Relaxed surfaces of PbCa3Ti4O12 (R-3)

Miller indices refer to the conventional cell with roughly a = 5.2 Å, c = 66.3 Å. A slab's termination, or an adsorbate's site, needn't be the most stable one. Unless it was free, the lattice is the bulk crystal's, which may come from another functional.

A (0001) slab (6 Ca, 24 O, 2 Pb and 8 Ti atoms), relaxed in r2SCAN:
40
Lattice="5.2598 0 0 -2.6299 4.5552 0 0 0 34.4933" pbc="T T F"
Pb 0 0 7.51
O 1.893 0.005 8.695
O 4.309 1.637 8.695
O 1.687 2.913 8.695
Ti 0 3.037 9.548
Ti 2.63 1.518 9.951
O 1.025 1.845 10.873
O -1.544 2.745 10.873
O 0.519 4.52 10.873
Ca 0 0 11.74
Ca 0 3.037 12.716
O 1.546 0.263 13.603
O 4.26 1.207 13.603
O 2.085 3.085 13.603
Ti 2.63 1.518 14.48
Ti 0 0 14.979
O 3.621 0.29 15.855
O 1.071 1.274 15.855
O 3.198 2.991 15.855
Ca 0 3.037 16.812
Ca 2.63 1.518 17.681
O -0.568 1.564 18.638
O 1.559 3.281 18.638
O -0.991 4.265 18.638
Ti 0 0 19.515
Ti 0 3.037 20.013
O 0.545 1.47 20.89
O -1.63 3.348 20.89
O 1.084 4.293 20.89
Ca 2.63 1.518 21.777
Ca 0 0 22.754
O 2.11 0.035 23.62
O 4.174 1.81 23.62
O 1.605 2.71 23.62
Ti 0 3.037 24.542
Ti 2.63 1.518 24.945
O 0.942 1.642 25.799
O -1.679 2.918 25.799
O 0.737 4.55 25.799
Pb 0 0 26.983
